Relaxed structures from a DFT study of an adlayer of Cp on Ni(111)

They can include metastable forms and reference structures, such as a clean host or a free molecule. Learned potentials proposed many of the starting structures, and made any amorphous part.

A slab (C20H20Ni100, net moment 59.1 μB), relaxed in rev-vdW-DF2 with the first 50 atoms held:
140
Lattice="12.3637 0 0 -6.1818 10.7072 0 0 0 25" pbc="T T F"
Ni 0 0 6
Ni 2.473 0 6
Ni 4.946 0 6
Ni 7.418 0 6
Ni 9.891 0 6
Ni -1.236 2.141 6
Ni 1.236 2.141 6
Ni 3.709 2.141 6
Ni 6.182 2.141 6
Ni 8.655 2.141 6
Ni -2.473 4.283 6
Ni 0 4.283 6
Ni 2.473 4.283 6
Ni 4.946 4.283 6
Ni 7.418 4.283 6
Ni -3.709 6.424 6
Ni -1.236 6.424 6
Ni 1.236 6.424 6
Ni 3.709 6.424 6
Ni 6.182 6.424 6
Ni -4.946 8.566 6
Ni -2.473 8.566 6
Ni 0 8.566 6
Ni 2.473 8.566 6
Ni 4.946 8.566 6
Ni 0 1.428 8.019
Ni 2.473 1.428 8.019
Ni 4.946 1.428 8.019
Ni 7.418 1.428 8.019
Ni 9.891 1.428 8.019
Ni -1.236 3.569 8.019
Ni 1.236 3.569 8.019
Ni 3.709 3.569 8.019
Ni 6.182 3.569 8.019
Ni 8.655 3.569 8.019
Ni -2.473 5.71 8.019
Ni 0 5.71 8.019
Ni 2.473 5.71 8.019
Ni 4.946 5.71 8.019
Ni 7.418 5.71 8.019
Ni -3.709 7.852 8.019
Ni -1.236 7.852 8.019
Ni 1.236 7.852 8.019
Ni 3.709 7.852 8.019
Ni 6.182 7.852 8.019
Ni -4.946 9.993 8.019
Ni -2.473 9.993 8.019
Ni 0 9.993 8.019
Ni 2.473 9.993 8.019
Ni 4.946 9.993 8.019
Ni 1.238 0.704 10.028
Ni 6.175 0.698 10.04
Ni 8.642 0.724 10.048
Ni 11.131 0.728 10.043
Ni -0.02 2.843 10.025
Ni 7.423 2.843 10.021
Ni 2.475 2.868 10.03
Ni 4.941 2.865 10.039
Ni 9.89 2.857 10.049
Ni -1.249 4.991 10.015
Ni 1.238 4.983 10.031
Ni 6.161 4.987 10.041
Ni 8.661 4.984 10.009
Ni -2.469 7.149 9.991
Ni 0.017 7.149 10.025
Ni 2.49 7.14 10.033
Ni 7.404 7.14 10.008
Ni -3.716 9.284 10.041
Ni -1.218 9.282 10.047
Ni 3.72 9.282 10.043
Ni 6.192 9.28 10.049
Ni 3.704 0.706 10.079
Ni 3.707 4.997 10.057
Ni 4.934 7.155 10.054
Ni 1.235 9.287 10.051
Ni -3.696 6.419 11.941
Ni 9.884 0.013 11.974
Ni 1.233 2.14 11.96
Ni 3.699 2.144 12.019
Ni 6.186 2.143 11.977
Ni -0.029 4.285 11.988
Ni 7.423 4.295 11.978
Ni -1.228 6.434 11.96
Ni 1.233 6.4 11.979
Ni 6.194 6.408 11.983
Ni -2.452 8.547 11.984
Ni 2.487 8.568 12.019
Ni -0.013 0.037 12.083
Ni 7.431 0.034 12.124
Ni 8.642 2.189 12.117
Ni 2.414 4.275 12.137
Ni -2.486 4.375 12.131
Ni 3.726 6.446 12.116
Ni -4.889 8.479 12.103
Ni 4.971 8.619 12.142
Ni -3.751 10.706 12.136
Ni -1.256 10.699 12.127
Ni -1.241 2.155 12.155
Ni 4.984 4.262 12.175
Ni 0.018 8.506 12.151
C 6.413 0.312 14.011
C 10.199 1.989 14.027
C 8.918 2.696 14.038
C -1.088 2.962 14.035
C 2.828 3.749 14.049
C -1.706 4.293 14.044
C 2.503 5.156 14.033
C 3.748 5.935 14.049
C 6.808 8.195 14.021
C -4.271 8.848 14.028
C 0.922 8.777 14.046
C 5.755 9.212 13.998
C 1.4 10.163 14.038
C -4.477 10.296 14.013
C -5.927 10.514 14.026
C 4.291 3.627 14.058
C 9.227 4.128 14.057
C 4.848 4.958 14.085
C -0.52 8.797 14.082
C -0.969 10.195 14.052
H 10.29 0.978 14.423
H 6.413 1.345 14.358
H 2.174 2.97 14.445
H 8.53 4.887 14.417
H -1.192 5.186 14.405
H 1.549 5.557 14.384
H 6.647 7.169 14.355
H 1.524 7.95 14.426
H -3.349 8.365 14.354
H -0.103 2.782 14.469
H 4.798 2.752 14.465
H 5.829 5.183 14.506
H -1.122 7.982 14.489
H 4.797 9.067 14.514
H 2.355 10.45 14.479
H 2.364 0.279 14.553
H -0.155 0.655 14.572
H 8.065 2.308 14.599
H 3.816 6.881 14.596
H -1.865 10.52 14.584

A slab (C25H25Ni100, net moment 60 μB), relaxed in rev-vdW-DF2 with the first 50 atoms held:
150
Lattice="12.3637 0 0 -6.1818 10.7072 0 0 0 25" pbc="T T F"
Ni 0 0 6
Ni 2.473 0 6
Ni 4.946 0 6
Ni 7.418 0 6
Ni 9.891 0 6
Ni -1.236 2.141 6
Ni 1.236 2.141 6
Ni 3.709 2.141 6
Ni 6.182 2.141 6
Ni 8.655 2.141 6
Ni -2.473 4.283 6
Ni 0 4.283 6
Ni 2.473 4.283 6
Ni 4.946 4.283 6
Ni 7.418 4.283 6
Ni -3.709 6.424 6
Ni -1.236 6.424 6
Ni 1.236 6.424 6
Ni 3.709 6.424 6
Ni 6.182 6.424 6
Ni -4.946 8.566 6
Ni -2.473 8.566 6
Ni 0 8.566 6
Ni 2.473 8.566 6
Ni 4.946 8.566 6
Ni 0 1.428 8.019
Ni 2.473 1.428 8.019
Ni 4.946 1.428 8.019
Ni 7.418 1.428 8.019
Ni 9.891 1.428 8.019
Ni -1.236 3.569 8.019
Ni 1.236 3.569 8.019
Ni 3.709 3.569 8.019
Ni 6.182 3.569 8.019
Ni 8.655 3.569 8.019
Ni -2.473 5.71 8.019
Ni 0 5.71 8.019
Ni 2.473 5.71 8.019
Ni 4.946 5.71 8.019
Ni 7.418 5.71 8.019
Ni -3.709 7.852 8.019
Ni -1.236 7.852 8.019
Ni 1.236 7.852 8.019
Ni 3.709 7.852 8.019
Ni 6.182 7.852 8.019
Ni -4.946 9.993 8.019
Ni -2.473 9.993 8.019
Ni 0 9.993 8.019
Ni 2.473 9.993 8.019
Ni 4.946 9.993 8.019
Ni 1.23 0.717 10.006
Ni 6.187 0.722 10.013
Ni 8.671 0.7 10.024
Ni 11.128 0.698 10.044
Ni 3.724 0.75 10.022
Ni 9.886 2.847 10.045
Ni 0.002 2.855 10.018
Ni 4.952 2.858 10.046
Ni 7.435 2.86 10.039
Ni 1.246 4.987 10.043
Ni 6.179 4.982 10.044
Ni -0.02 7.13 10.048
Ni 2.47 7.142 10.04
Ni 4.944 7.148 10.024
Ni 7.427 7.132 10.006
Ni -3.691 9.277 10.001
Ni -1.242 9.274 10.033
Ni 1.229 9.259 10.027
Ni 3.704 9.262 10.027
Ni 6.186 9.302 10.031
Ni 2.482 2.865 10.081
Ni -1.259 5.004 10.074
Ni 3.693 5.017 10.054
Ni 8.651 4.985 10.058
Ni -2.461 7.142 10.058
Ni 2.498 0.012 11.916
Ni 4.947 0.02 11.99
Ni 1.217 2.113 12.033
Ni 6.214 2.134 12.025
Ni 11.124 2.126 12.002
Ni -0.014 4.267 11.991
Ni 4.91 4.325 12.009
Ni -3.712 6.433 12.008
Ni 1.218 6.398 11.984
Ni 6.198 6.446 11.972
Ni -4.921 8.576 11.956
Ni 5.03 8.59 12.05
Ni 3.738 10.646 12.037
Ni 1.213 10.68 11.951
Ni 0.057 0.032 12.148
Ni 8.67 2.049 12.084
Ni 9.88 4.23 12.135
Ni 7.382 4.321 12.143
Ni 3.726 6.491 12.105
Ni -2.509 8.616 12.129
Ni -0.019 8.58 12.083
Ni 2.414 8.555 12.1
Ni 3.725 2.13 12.166
Ni 2.423 4.272 12.162
Ni -1.241 6.396 12.201
H 1.59 1.905 13.689
C 3.811 3.777 13.773
H 4.685 4.495 13.762
C 0.706 1.193 13.863
C 2.905 9.259 13.948
C 4.346 9.513 13.904
C 7.643 2.131 13.966
C 9.076 2.275 14.025
C 7.061 3.475 14.01
C 9.407 3.702 14.033
C 8.136 4.43 14.048
C 4.021 7.173 14.022
C 2.715 7.825 14.01
C 5.023 8.231 13.998
C -0.423 8.54 14.029
C -1.771 9.114 14.024
C -1.986 6.779 14.092
C -0.583 7.084 14.072
C -2.729 8.037 14.065
H -4.195 10.073 14.239
H 4.957 1.888 14.323
H 4.78 10.42 14.32
H 7.123 1.252 14.355
H 9.746 1.518 14.428
C 4.026 2.449 14.37
C 2.621 4.31 14.443
H 2.295 5.344 14.417
H 6.019 8.119 14.427
H 2.209 9.984 14.375
H -1.978 10.134 14.358
H 6.107 3.662 14.488
H 8.012 5.429 14.468
H 0.164 6.396 14.47
H 1.838 7.362 14.453
H -3.744 8.12 14.457
H -0.666 2.798 14.622
H -2.083 4.056 14.586
H -2.382 5.894 14.572
H 4.194 6.258 14.593
H 0.389 9.05 14.55
C -5.019 10.696 14.572
C -0.255 1.807 14.779
C 3.071 2.274 15.393
C 2.224 3.392 15.432
C -5.7 10.588 15.768
C -0.396 1.011 15.896
H 3.004 1.411 16.053
H 1.405 3.538 16.133
H -5.581 9.793 16.504
H 11.323 1.214 16.752

A slab (C25H25Ni100, net moment 59.2 μB), relaxed in rev-vdW-DF2 with the first 50 atoms held:
150
Lattice="12.3637 0 0 -6.1818 10.7072 0 0 0 25" pbc="T T F"
Ni 0 0 6
Ni 2.473 0 6
Ni 4.946 0 6
Ni 7.418 0 6
Ni 9.891 0 6
Ni -1.236 2.141 6
Ni 1.236 2.141 6
Ni 3.709 2.141 6
Ni 6.182 2.141 6
Ni 8.655 2.141 6
Ni -2.473 4.283 6
Ni 0 4.283 6
Ni 2.473 4.283 6
Ni 4.946 4.283 6
Ni 7.418 4.283 6
Ni -3.709 6.424 6
Ni -1.236 6.424 6
Ni 1.236 6.424 6
Ni 3.709 6.424 6
Ni 6.182 6.424 6
Ni -4.946 8.566 6
Ni -2.473 8.566 6
Ni 0 8.566 6
Ni 2.473 8.566 6
Ni 4.946 8.566 6
Ni 0 1.428 8.019
Ni 2.473 1.428 8.019
Ni 4.946 1.428 8.019
Ni 7.418 1.428 8.019
Ni 9.891 1.428 8.019
Ni -1.236 3.569 8.019
Ni 1.236 3.569 8.019
Ni 3.709 3.569 8.019
Ni 6.182 3.569 8.019
Ni 8.655 3.569 8.019
Ni -2.473 5.71 8.019
Ni 0 5.71 8.019
Ni 2.473 5.71 8.019
Ni 4.946 5.71 8.019
Ni 7.418 5.71 8.019
Ni -3.709 7.852 8.019
Ni -1.236 7.852 8.019
Ni 1.236 7.852 8.019
Ni 3.709 7.852 8.019
Ni 6.182 7.852 8.019
Ni -4.946 9.993 8.019
Ni -2.473 9.993 8.019
Ni 0 9.993 8.019
Ni 2.473 9.993 8.019
Ni 4.946 9.993 8.019
Ni 1.24 0.71 10.029
Ni 3.711 0.698 10.046
Ni 6.193 0.724 10.016
Ni 8.681 0.733 10.037
Ni 11.127 0.713 10.04
Ni 4.934 2.839 10.035
Ni -0.007 2.864 10.042
Ni 9.896 2.85 10.039
Ni -1.23 5.001 10.028
Ni 1.235 4.994 10.04
Ni 3.689 4.975 10.031
Ni 6.182 4.992 10.039
Ni 8.653 5.011 10.034
Ni 0.003 7.14 10.021
Ni 2.452 7.133 10.014
Ni 4.93 7.121 10.017
Ni -1.25 9.295 10.037
Ni 1.237 9.296 9.998
Ni 3.716 9.292 10.021
Ni 6.197 9.263 10.033
Ni 2.481 2.851 10.052
Ni 7.436 2.874 10.068
Ni 7.404 7.121 10.05
Ni -2.479 7.164 10.059
Ni -3.723 9.268 10.068
Ni 7.478 0.011 11.976
Ni 1.219 2.127 11.981
Ni 6.204 2.176 11.995
Ni 4.917 4.244 11.992
Ni -2.466 4.304 11.979
Ni 3.638 6.418 11.984
Ni -1.236 6.466 11.997
Ni 4.915 8.537 11.974
Ni 0.023 8.591 11.971
Ni 2.471 8.569 11.969
Ni 6.179 10.674 11.997
Ni 5.069 0.018 12.09
Ni -1.218 2.137 12.096
Ni 3.69 2.087 12.13
Ni 8.656 2.18 12.139
Ni -0.026 4.306 12.096
Ni 2.468 4.256 12.135
Ni 7.424 4.346 12.13
Ni -3.659 6.443 12.091
Ni 6.047 6.4 12.096
Ni 1.212 6.496 12.115
Ni 7.398 8.495 12.149
Ni -2.457 8.641 12.146
Ni 3.729 10.648 12.137
Ni -3.767 10.697 12.093
C 2.809 0.015 14.031
C 10.627 0.253 14.047
C 5.003 0.871 13.998
C 3.595 1.259 14.005
C 11.034 1.66 14.027
C 9.812 2.455 14.002
C 1.358 3.998 13.995
C 0.122 4.778 14.02
C 2.486 4.907 14.036
C 7.55 5.184 14.007
C 6.141 5.561 14.008
C 0.512 6.191 14.027
C 1.952 6.275 14.035
C 8.328 6.432 14.034
C 6.036 6.997 14.037
C 7.381 7.564 14.015
C -2.432 9.584 14.011
C -1.084 10.141 14.034
C 9.187 0.189 14.055
C 8.671 1.564 14.05
H 5.795 1.549 14.32
H 5.354 4.882 14.336
H 1.403 2.975 14.369
H 9.779 3.485 14.358
H -0.127 6.981 14.425
H 5.152 7.533 14.395
H -0.207 9.587 14.382
H 5.086 10.163 14.428
H 7.735 1.834 14.543
H -0.424 1.997 14.533
H 3.266 2.15 14.549
H 7.891 4.292 14.542
H 3.42 4.662 14.541
H 2.497 7.122 14.455
H -4.769 8.497 14.547
H -2.652 8.65 14.538
H 2.449 10.045 14.453
H -0.766 4.435 14.554
H -3.08 6.489 14.565
H -4.325 10.669 14.57
H 4.117 9.079 16.386
C 3.32 8.359 16.573
H 1.477 9.66 16.553
C 1.918 8.669 16.657
H 4.436 6.456 16.908
C 3.489 6.99 16.862
C 1.243 7.499 16.999
C 2.214 6.449 17.125
H 0.173 7.397 17.178
H 1.998 5.417 17.399

A slab (C25H25Ni100, net moment 60.3 μB), relaxed in rev-vdW-DF2 with the first 50 atoms held:
150
Lattice="12.3637 0 0 -6.1818 10.7072 0 0 0 25" pbc="T T F"
Ni 0 0 6
Ni 2.473 0 6
Ni 4.946 0 6
Ni 7.418 0 6
Ni 9.891 0 6
Ni -1.236 2.141 6
Ni 1.236 2.141 6
Ni 3.709 2.141 6
Ni 6.182 2.141 6
Ni 8.655 2.141 6
Ni -2.473 4.283 6
Ni 0 4.283 6
Ni 2.473 4.283 6
Ni 4.946 4.283 6
Ni 7.418 4.283 6
Ni -3.709 6.424 6
Ni -1.236 6.424 6
Ni 1.236 6.424 6
Ni 3.709 6.424 6
Ni 6.182 6.424 6
Ni -4.946 8.566 6
Ni -2.473 8.566 6
Ni 0 8.566 6
Ni 2.473 8.566 6
Ni 4.946 8.566 6
Ni 0 1.428 8.019
Ni 2.473 1.428 8.019
Ni 4.946 1.428 8.019
Ni 7.418 1.428 8.019
Ni 9.891 1.428 8.019
Ni -1.236 3.569 8.019
Ni 1.236 3.569 8.019
Ni 3.709 3.569 8.019
Ni 6.182 3.569 8.019
Ni 8.655 3.569 8.019
Ni -2.473 5.71 8.019
Ni 0 5.71 8.019
Ni 2.473 5.71 8.019
Ni 4.946 5.71 8.019
Ni 7.418 5.71 8.019
Ni -3.709 7.852 8.019
Ni -1.236 7.852 8.019
Ni 1.236 7.852 8.019
Ni 3.709 7.852 8.019
Ni 6.182 7.852 8.019
Ni -4.946 9.993 8.019
Ni -2.473 9.993 8.019
Ni 0 9.993 8.019
Ni 2.473 9.993 8.019
Ni 4.946 9.993 8.019
Ni 1.231 0.709 10.009
Ni 3.719 0.717 9.999
Ni 6.181 0.73 10.031
Ni 8.66 0.73 10.047
Ni -0.011 2.851 10.024
Ni 2.467 2.866 10.041
Ni 4.955 2.855 10.026
Ni 7.423 2.857 10.042
Ni -1.24 5.004 10.036
Ni 1.26 4.988 10.047
Ni 6.178 4.999 10.02
Ni 8.652 4.996 10.02
Ni -2.461 7.143 10.041
Ni 2.48 7.134 10.041
Ni 4.925 7.146 10.038
Ni 7.407 7.134 10.008
Ni -3.7 9.263 10.007
Ni -1.239 9.261 10.047
Ni 1.22 9.273 10.048
Ni 3.7 9.279 10.021
Ni 6.171 9.302 10.035
Ni 11.134 0.717 10.065
Ni 9.893 2.84 10.068
Ni 3.7 5 10.089
Ni -0.002 7.138 10.056
Ni -3.693 10.696 11.935
Ni 7.407 0.003 11.98
Ni 1.258 2.119 11.998
Ni 3.704 2.108 11.992
Ni -2.464 4.285 11.999
Ni 0.004 4.282 11.977
Ni 4.96 4.26 11.997
Ni 1.244 6.388 12
Ni 6.168 6.443 11.994
Ni 8.639 6.441 11.991
Ni 7.406 8.579 11.956
Ni -1.244 10.703 11.989
Ni 3.702 10.7 12.014
Ni 6.155 2.124 12.131
Ni 11.117 2.131 12.144
Ni 7.422 4.343 12.053
Ni -1.24 6.39 12.123
Ni -2.544 8.583 12.139
Ni -0.015 8.563 12.149
Ni 2.444 8.573 12.05
Ni 4.973 8.616 12.059
Ni 0.046 0.017 12.152
Ni 8.671 2.139 12.164
Ni 2.468 4.204 12.235
Ni 3.703 6.402 12.167
H 1.389 2.009 13.737
C 0.421 1.415 13.761
C 4.072 9.115 13.895
C 8.595 3.211 14.03
C 6.254 3.347 13.98
C 7.474 4.144 14.006
H 3.481 4.602 14.036
C -1.626 6.74 14.047
C -0.362 7.464 14.024
C 5.147 8.143 13.986
C 2.8 8.414 13.986
C 6.616 1.945 14.07
C 8.079 1.864 14.088
C 4.538 6.817 14.053
C 3.106 6.989 14.064
C -2.694 7.748 14.051
C -0.632 8.889 14.052
C -2.089 9.056 14.069
H -0.814 3.222 14.221
H 4.178 10.155 14.206
C -0.745 2.133 14.285
C 2.735 3.835 14.296
H 4.11 2.028 14.449
H 9.577 3.501 14.398
H 5.304 3.728 14.354
H 0.559 7.026 14.4
H -3.704 7.542 14.41
H 6.131 8.36 14.399
H -2.575 9.958 14.449
C 0.53 0.203 14.549
H 8.62 1.022 14.521
H 7.523 5.126 14.485
H 5.048 5.967 14.511
H 2.434 6.273 14.524
H 1.954 8.853 14.519
H 0.033 9.62 14.517
H -4.804 10.228 14.52
H 5.988 1.193 14.55
H -1.738 5.778 14.555
C 3.257 2.578 14.839
H 0.993 5.071 15.085
C 1.63 4.194 15.18
C 11.111 1.386 15.371
C 11.893 0.229 15.535
C 2.506 2.22 15.938
H 10.296 1.691 16.027
C 1.498 3.222 16.148
H 5.565 10.181 16.307
H 2.646 1.33 16.551
H 0.748 3.203 16.936
